Relaxed structures: amorphous Al40Si30Y30 oxynitride with 45% N

A learned potential made each cell by melting and quenching, and DFT then relaxed it at 0 K.

A cell of the glass, with its volume free (Al17N26O32Si13Y13), relaxed in r2SCAN+rVV10:
101
Lattice="10.7499 0 0 0 10.7499 0 0 0 10.7499" pbc="T T T"
N 0.562 6.16 0.412
O 0.855 8.999 0.413
O 3.58 0.196 0.452
Y 7.136 3.599 0.538
Al 1.764 4.676 0.583
O 5.121 4.434 0.744
Y 5.902 7.663 0.831
N 8.934 5.079 0.862
O 2.691 3.035 0.953
O 0.097 0.63 1.114
Al 10.063 3.645 1.072
Y 5.666 0.472 1.261
O 8.958 2.348 1.278
O 8.268 10.655 1.321
Al 0.522 7.632 1.455
O 3.997 7.401 1.811
Si 9.433 0.934 1.935
Al 3.971 3.892 1.925
O 6.394 2.292 2.139
O 2.708 5.188 2.095
Y 3.005 9.433 2.1
Al 8.77 6.269 2.329
O 9.798 7.75 2.336
O 0.243 3.546 2.532
N 7.17 7.02 2.619
N 5.124 9.827 2.773
Si 3.06 6.62 2.912
N 1.648 7.619 2.888
Y 2.037 2.166 3.077
N 4.127 2.82 3.366
N 9.559 0.589 3.523
Y 8.347 9.109 3.511
O 2.348 0.112 3.588
Si 5.792 2.541 3.678
O 10.051 5.665 3.747
Si 10.565 4.125 4.039
Al 0.252 7.344 4.076
N 6.497 3.932 4.421
N 3.825 6.343 4.363
Si 5.528 10.169 4.385
N 6.173 1.067 4.549
Y 6.049 6.425 4.582
N 9.365 3.182 4.822
O 1.254 3.949 4.751
Si 9.92 1.463 4.913
O 9.665 8.159 4.907
N 6.66 9.005 4.98
Al 2.36 0.271 5.353
N 0.802 1.468 5.496
Si 7.843 3.856 5.488
O 4.201 10.168 5.548
N 1.161 6.967 5.685
Al 2.834 6.091 5.871
O 8.134 5.41 5.993
O 9.004 0.713 6.113
Al 7.247 1.165 6.051
Al 1.902 2.993 6.23
N 3.363 1.657 6.365
O 1.715 9.77 6.428
Y 4.922 3.635 6.564
O 2.882 4.484 6.57
Y 9.821 6.675 6.614
O 5.52 5.654 6.673
N 7.263 2.85 6.766
Si 1.494 8.219 6.821
Al 6.838 9.106 6.774
Si 4.457 0.434 6.913
N 6.24 0.139 7.19
O 2.933 7.354 7.388
O 8.267 8.237 7.548
Y 0.085 0.711 7.647
O 5.662 8.208 7.591
O 1.216 2.869 7.923
N 0.299 8.215 8.043
Y 6.951 6.188 8.164
O 9.535 2.368 8.535
Al 7.799 2.698 8.519
N 4.145 0.328 8.635
Al 4.398 7.746 8.604
N 10.089 5.406 8.706
O 4.601 3.437 8.837
Al 10.649 3.685 8.803
Al 9.436 8.564 8.871
Al 5.967 0.146 9.014
O 7.35 4.241 9.241
N 1.514 0.259 9.486
Y 2.795 2.401 9.477
Y 1.712 7.072 9.45
N 5.306 6.503 9.633
Si 3.089 10.257 9.72
N 9.533 10.252 9.674
N 7.183 1.407 9.823
Al 4.531 4.905 9.85
N 3.305 8.613 9.789
O 2.743 5.037 9.896
O 8.951 7.374 10.103
Si 9.765 5.949 10.307
N 6.581 9.684 10.321
Si 7.991 10.674 10.386
O 0.491 3.515 10.521
Si 0.314 10.425 10.534

A cell of the glass, with its volume free (Al17N26O32Si13Y13), relaxed in r2SCAN+rVV10:
101
Lattice="10.8198 0 0 0 10.8198 0 0 0 10.8198" pbc="T T T"
O 0.657 8.883 0.065
Si 8.345 8.641 0.269
O 5.056 5.807 0.403
Y 5.295 8.15 0.545
O 9.75 0.716 0.596
Y 9.182 5.496 0.839
N 3.208 9.063 0.872
Al 3.416 0.069 1.025
Y 1.18 2.346 0.981
O 8.026 3.764 0.973
Si 6.682 0.277 1.107
O 2.911 3.929 1.106
N 7.262 9.475 1.306
O 0.313 4.533 1.443
O 9.496 8.098 1.419
O 5.492 3.146 1.572
O 5.124 0.242 1.658
Si 0.341 8.427 1.658
Si 7.038 3.132 2.048
O 7.457 1.447 2.129
N 1.298 7.104 2.136
O 2.47 0.79 2.307
Al 9.314 0.913 2.267
Y 4.339 5.035 2.351
O 4.783 7.371 2.498
O 10.548 2.045 2.685
Al 3.014 7.928 2.701
O 0.387 9.68 2.693
Al 0.471 5.541 2.929
O 9.454 5.834 3.023
Y 8.297 8.756 3.512
N 7.067 3.908 3.588
Al 1.663 10.628 3.603
O 8.905 10.795 3.685
Y 4.44 0.408 3.898
N 3.068 9.396 3.864
O 4.379 3.921 4.175
Al 8.194 5.317 4.191
O 6.278 9.731 4.308
N 3.211 6.718 4.415
N 0.963 4.663 4.483
Y 10.815 2.58 4.692
N 7.401 6.916 4.711
N 1.821 1.197 4.826
Si 5.861 3.434 4.776
Y 5.305 7.819 4.79
N 5.706 1.741 5.207
Al 2.588 8.231 5.239
Y 7.568 0.422 5.492
O 9.145 4.536 5.521
Y 2.912 4.88 5.603
O 10.471 7.114 5.563
Al 10.7 5.398 5.777
O 9.295 1.661 6.137
N 1.254 9.205 6.101
N 8.989 9.12 6.242
Si 2.256 1.601 6.401
N 5.962 4.076 6.355
Al 8.046 7.42 6.365
Si 10.578 8.518 6.405
O 3.324 2.869 6.594
N 3.767 8.526 6.738
Al 5.04 2.505 6.86
N 0.842 2.352 7.098
N 3.028 0.387 7.253
Si 2.474 9.586 7.259
Y 7.87 4.171 7.443
Si 10.144 1.61 7.527
N 0.606 5.174 7.49
N 6.801 8.199 7.556
N 7.299 0.316 7.751
N 8.612 6.266 7.764
Al 8.124 9.528 7.9
Al 5.084 8.651 8.025
O 10.73 8.126 8.059
Si 0.514 3.642 8.209
O 9.688 3.066 8.339
Al 10.325 6.409 8.394
O 5.258 1.926 8.537
N 10.185 0.375 8.599
Al 7.201 6.851 8.828
Si 6.141 0.519 8.937
N 2.021 9.601 8.965
Al 3.326 0.237 9.069
O 6.476 5.179 9.069
O 3.807 4.677 9.199
O 5.13 7.258 9.207
Al 0.008 9.571 9.214
N 4.972 10.088 9.213
Si 4.988 5.671 9.605
O 1.095 3.447 9.699
N 8.891 9.364 9.691
Al 8.838 0.468 9.932
O 2.591 7.123 9.936
O 10.482 6.104 10.078
Si 2.275 8.614 10.349
N 7.003 0.904 10.389
N 3 1.241 10.526
Y 4.394 2.919 10.494
Y 1.712 5.355 10.645
O 7.584 7.225 10.63

A cell of the glass, with its volume free (Al18N27O32Si13Y13), relaxed in r2SCAN+rVV10:
103
Lattice="10.7667 0 0 0 10.7667 0 0 0 10.7667" pbc="T T T"
O 4.282 7.626 0.088
Si 0.145 9.094 0.149
O 7.083 6.716 0.211
N 9.515 8.076 0.221
Al 5.712 2.627 0.341
Al 4.791 9.322 0.34
Si 8.247 1.155 0.485
N 8.963 2.718 0.47
N 6.667 9.34 0.525
O 2.654 1.849 0.568
Si 7.866 8.108 0.721
O 1.558 8.331 0.695
Y 2.632 6.194 0.998
Al 10.136 6.496 1.044
N 0.407 10.527 1.158
O 4.86 5.416 1.356
N 8.971 5.125 1.452
Al 1.983 9.735 1.77
N 3.805 10.134 1.797
O 0.276 3.109 1.852
Si 9.432 3.53 1.921
Al 3.551 1.287 1.99
N 8.246 0.509 2.068
N 5.077 2.452 2.082
O 2.687 4.276 2.286
Al 7.227 9.749 2.346
N 7.98 8.024 2.488
Al 4.397 4.136 2.565
Y 6.7 6.181 2.563
O 0.142 6.982 2.588
Y 10.274 0.545 3.145
Al 1.505 3.315 3.087
N 2.11 1.472 3.17
N 2.784 6.796 3.237
O 1.412 9.206 3.368
Al 4.5 9.45 3.422
N 8.978 2.842 3.453
Si 1.357 7.565 3.509
Y 6.774 1.621 3.611
N 6.164 10.239 3.801
N 5.268 7.738 3.877
N 4.977 5.033 4.117
N 7.718 5.15 4.338
Si 4.098 6.58 4.319
Y 9.32 7.116 4.365
O 10.368 5.072 4.463
Si 9.07 4.103 4.61
Si 2.451 1.896 4.763
O 3.507 9.84 4.836
O 10.044 9.979 4.845
O 4.075 2.109 4.931
N 1.573 3.345 5.003
Al 6.335 8.757 5.032
O 0.775 7.467 5.067
Si 6.295 4.771 5.219
O 8.009 8.478 5.505
O 7.968 0.906 5.63
Y 1.353 9.621 5.715
N 6.303 3.043 5.835
O 3.451 6.614 5.839
O 1.884 0.918 5.918
Y 1.38 5.438 5.935
Al 8.83 10.137 6.189
N 9.006 3.47 6.282
Al 4.356 10.107 6.338
Si 4.727 2.387 6.405
Si 7.767 2.282 6.492
O 6.358 5.652 6.576
O 9.373 6.263 6.673
N 5.59 8.826 6.773
Y 0.553 2.228 7.045
O 10.254 0.288 7.209
O 4.076 3.666 7.222
N 4.687 0.917 7.253
O 2.889 9.623 7.423
Si 9.408 4.814 7.505
Y 7.603 7.37 7.549
Y 3.97 7.621 7.812
N 0.231 4.353 7.86
N 8.233 9.516 7.918
O 7.416 1.992 8.033
O 2.252 6.075 8.076
Y 6.346 4.126 8.339
Al 3.279 0.289 8.475
Al 3.553 4.85 8.475
Y 6.48 0.009 8.721
Al 9.685 10.228 8.689
N 8.364 5.019 8.815
N 2.025 1.612 8.862
N 4.997 5.854 8.896
Al 1.119 5.164 9.214
O 0.367 9.529 9.36
O 4.385 10.201 9.608
O 4.616 2.551 9.723
Si 2.983 2.605 9.907
N 2.555 4.226 9.884
O 9.182 0.469 10.062
O 6.732 1.276 10.645
O 6.558 4.091 10.629
Al 8.29 4.444 10.58
Al 5.415 6.224 10.603
Y 0.429 1.626 10.744
O 0.603 5.885 10.71

A cell of the glass, with its volume free (Al17N26O32Si13Y13), relaxed in r2SCAN+rVV10:
101
Lattice="10.6785 0 0 0 10.6785 0 0 0 10.6785" pbc="T T T"
Al 5.881 9.414 0.176
O 9.393 3.221 0.273
Si 2.189 2.974 0.404
O 4.91 0.154 0.739
Al 10.433 4.541 0.951
Y 0.055 9.585 1.025
Al 9.356 1.623 1.072
O 3.557 2.283 1.111
Si 5.942 4.906 1.149
N 9.251 7.823 1.084
O 7.588 1.376 1.234
O 1.247 7.229 1.34
N 1.271 3.733 1.536
N 4.37 5.629 1.465
N 7.373 5.744 1.455
N 6.437 8.525 1.597
Si 7.691 7.42 1.808
O 2.279 10.669 1.795
N 5.84 3.406 1.961
Al 3.916 0.747 2.062
Si 10.452 7.081 2.206
N 10.427 0.916 2.426
Y 3.176 7.281 2.392
Al 7.151 2.401 2.59
N 10.015 5.473 2.572
Si 1.319 0.781 3.033
Y 3.845 3.843 3.023
Al 8.227 5.019 3.043
O 8.645 3.217 3.071
N 0.065 8.281 3.407
O 2.212 2.163 3.472
O 2.501 5.618 3.528
N 8.021 7.441 3.481
Y 6.533 9.5 3.585
N 4.57 0.27 3.687
Y 0.578 3.976 3.769
O 6.946 1.259 3.904
Y 9.132 1.16 4.437
N 1.534 10.561 4.443
Al 9.27 8.376 4.526
N 7.091 5.143 4.576
N 3.07 8.276 4.671
O 8.36 9.838 4.72
Al 3.29 10.1 4.655
Al 1.167 8.703 4.834
Si 7.311 6.772 4.898
Al 5.514 1.3 4.966
O 5.084 3.007 5.148
Al 2.371 5.939 5.244
N 6.095 7.91 5.304
N 10.611 2.427 5.378
O 2.239 4.176 5.587
O 0.837 6.769 5.58
Y 1.99 1.834 5.788
Al 6.556 3.915 5.795
Al 4.401 7.781 5.921
O 9.875 4.831 5.991
N 8.684 7.242 5.985
O 3.636 0.249 6.225
O 10.662 9.145 6.159
N 7.984 2.756 6.278
O 3.762 6.185 6.258
Si 10.115 6.39 6.443
Si 9.696 3.262 6.525
N 6.165 0.548 6.621
Y 7.236 8.87 7.124
Si 7.563 1.43 7.298
N 8.735 0.163 7.355
O 5.829 4.477 7.386
Si 4.744 10.601 7.404
Y 3.504 4.359 7.535
N 4.659 8.844 7.523
Si 10.212 9.975 7.495
O 2.381 2.52 7.765
O 0.784 0.293 7.909
O 10.525 6.609 7.982
N 10.178 3.031 8.131
Al 0.9 1.977 8.552
Si 6.44 5.228 8.744
N 6.367 6.957 8.725
O 9.524 8.991 8.686
O 4.479 0.721 8.788
Si 4.751 7.659 8.84
O 8.039 4.872 8.884
N 7.544 1.864 8.987
N 3.551 6.414 9.009
Al 8.413 0.078 9.296
Al 8.797 3.283 9.255
O 6.989 9.752 9.53
Y 1.367 6.942 9.602
Y 8.829 6.934 9.582
O 2.775 4.049 9.962
Y 2.905 10.509 10.033
N 5.651 4.474 10.089
O 1.428 9.041 10.052
O 1.542 1.723 10.206
O 4.444 8.636 10.158
O 10.434 5.679 10.336
Al 3.966 5.275 10.385
O 9.629 0.383 10.508
Y 5.848 2.049 10.484

A cell of the glass, with its volume free (Al17N26O32Si13Y13), relaxed in r2SCAN+rVV10:
101
Lattice="10.7342 0 0 0 10.7342 0 0 0 10.7342" pbc="T T T"
Si 7.294 4.138 0.149
N 1.277 7.928 0.152
O 1.919 1.842 0.371
Si 0.228 6.552 0.382
O 9.299 7.105 0.421
O 7.224 2.639 0.791
Y 3.868 3.699 0.823
N 4.661 7.793 1.15
N 3.004 9.982 1.239
O 0.619 10.39 1.329
O 9.079 0.769 1.449
O 9.939 3.475 1.402
O 7.608 5.151 1.428
Si 1.553 9.001 1.406
Si 1.985 0.617 1.466
Al 6.176 6.679 1.497
O 2.316 4.765 1.702
N 5.688 10.591 1.791
Si 4.508 9.318 1.936
Al 8.575 2.323 1.966
O 5.13 5.331 2.082
N 0.009 6.125 2.075
Al 8.853 6.28 2.127
Y 7.928 9.822 2.153
Al 0.635 4.396 2.261
O 7.429 7.539 2.459
Y 3.292 6.651 2.724
O 1.589 8.381 2.894
O 2.112 1.102 3.006
Al 5.61 1.279 3.014
N 4.37 2.765 3.014
N 7.486 1.623 3.348
O 9.443 9.01 3.547
Al 5.187 4.347 3.589
N 4.272 8.771 3.571
Al 2.611 2.663 3.807
N 1.089 3.655 3.851
O 8.845 6.191 3.944
Y 0.141 7.242 4.329
O 4.077 5.474 4.423
Al 7.983 7.765 4.404
O 4.993 0.496 4.542
Y 2.493 10.01 4.506
Si 7.78 2.685 4.637
O 7.152 9.394 4.572
N 9.146 3.645 4.651
Al 5.432 9.537 4.723
N 6.506 3.884 4.775
Si 0.034 3.957 5.162
Al 7.925 5.141 5.19
O 6.862 6.682 5.324
Y 9.011 10.42 5.32
O 1.954 8.145 5.402
O 2.851 2.218 5.544
O 0.294 5.506 5.739
O 9.267 8.047 5.76
Y 5.208 2.188 5.948
O 7.681 1.691 6.018
N 1.008 0.314 6.14
Y 4.856 6.549 6.078
O 4.798 8.971 6.289
Si 1.553 1.889 6.575
N 0.342 3.078 6.624
O 8.219 4.774 6.931
Al 2.176 7.832 7.097
O 2.925 6.251 7.2
Al 9.57 8.125 7.475
N 4.463 0.694 7.556
N 9.199 10.034 7.577
Al 0.341 10.188 7.594
Y 8.86 2.713 7.752
N 4.79 3.355 7.821
Si 4.561 9.762 7.783
N 0.613 8.308 7.915
Y 1.507 4.787 8.014
O 5.842 5.857 8.189
N 2.257 2.275 8.258
Al 7.757 5.655 8.345
N 3.241 8.804 8.386
Si 3.96 1.999 8.479
N 8.382 7.343 8.55
Al 7.648 9.93 8.609
N 5.866 9.442 8.827
Si 4.959 4.618 8.864
O 7.738 1.018 9.042
N 1.021 10.688 9.275
Al 1.65 8.94 9.356
Si 1.26 1.632 9.503
N 10.47 2.362 9.47
N 8.329 4.317 9.579
O 3.6 5.158 9.587
Y 4.721 7.534 9.671
N 0.432 5.316 9.981
O 4.321 1.932 10.086
Si 8.142 7.773 10.156
Y 9.662 0.293 10.252
Al 10.041 3.921 10.333
O 5.761 4.323 10.312
Y 6.052 0.631 10.379
N 8.089 9.428 10.472
O 6.762 6.957 10.55

A cell of the glass, with its volume free (Al17N26O32Si13Y13), relaxed in r2SCAN+rVV10:
101
Lattice="10.7773 0 0 0 10.7773 0 0 0 10.7773" pbc="T T T"
O 2.147 4.095 0.053
Al 10.208 8.041 0.079
Si 2.862 0.784 0.536
O 10.334 3.409 0.524
N 1.261 1.335 0.562
O 2.916 9.829 0.556
Y 9.081 5.122 0.698
O 0.434 9.312 0.901
O 4.564 4.954 1.04
Al 10.583 0.322 1.127
Al 1.183 3.099 1.132
Si 6.089 5.554 1.123
Al 7.232 8.243 1.09
Y 7.467 0.579 1.226
N 8.945 7.596 1.408
O 3.955 1.344 1.587
O 6.931 4.182 1.647
Si 1.842 9.287 1.803
N 6.176 6.935 2.077
Y 4.61 8.472 2.129
O 6.585 9.565 2.259
N 2.393 7.779 2.382
N 9.495 0.312 2.618
N 9.954 5.303 2.685
O 1.82 3.281 2.798
Si 9.498 6.885 2.933
N 1.935 10.531 2.879
Al 6.37 3.405 3.135
Y 3.416 4.988 3.055
N 6.994 1.669 3.325
Y 3.204 1.52 3.68
O 4.664 3.291 3.699
Si 8.619 1.106 3.788
Si 1.515 7.419 3.831
N 10.643 7.998 3.811
O 1.646 5.819 4.073
Y 0.192 4.053 4.239
Y 7.027 8.662 4.244
Y 0.325 10.364 4.289
N 8.437 6.905 4.359
N 7.142 4.251 4.507
N 9.462 2.28 4.642
N 5.008 8.268 4.813
Si 6.483 1.079 4.934
O 4.959 0.551 4.967
N 7.83 10.741 4.955
O 4.311 5.574 5.133
O 1.986 8.193 5.219
Si 7.772 5.618 5.285
Si 8.252 3.228 5.384
Al 9.667 7.818 5.444
O 2.07 0.339 5.488
Si 5.083 6.887 5.801
N 1.646 2.921 5.927
N 9.062 4.621 6.048
N 6.977 2.25 6.178
Y 5.269 3.927 6.303
Y 3.721 9.607 6.276
O 10.311 9.931 6.316
N 6.555 6.119 6.395
O 8.288 8.509 6.433
Al 8.569 10.269 6.562
Si 1.947 1.455 6.695
Al 1.426 7.488 6.803
O 2.089 5.89 6.892
O 10.43 7.215 6.888
Al 1.679 4.196 7.218
O 4.251 7.336 7.208
O 3.49 1.214 7.3
Al 9.47 4.589 7.847
N 1.905 8.924 7.819
O 0.874 0.897 7.884
O 3.301 4.002 7.943
Al 0.395 9.874 7.907
Al 7.339 1.911 8.045
Al 3.585 5.832 7.972
Al 8.835 7.706 8.027
N 8.198 0.27 8.125
N 4.812 10.003 8.441
O 8.604 3.124 8.481
N 0.39 4.322 8.516
O 5.257 5.198 8.485
O 8.601 5.973 8.514
Si 4.508 0.888 8.601
Al 6.767 6.118 8.636
O 7.042 7.862 8.585
N 5.687 2.092 8.827
N 9.814 8.97 9.143
Y 10.502 2.217 9.417
Al 6.095 9.09 9.402
O 2.744 6.325 9.453
Y 3.241 8.485 9.502
Si 8.686 10.274 9.573
O 3.44 1.26 9.848
Y 4.262 3.647 9.944
Al 1.277 5.334 9.853
O 6.888 5.754 10.472
O 0.107 6.454 10.543
N 7.409 9.64 10.536
N 9.334 0.663 10.617
O 5.12 8.287 10.689
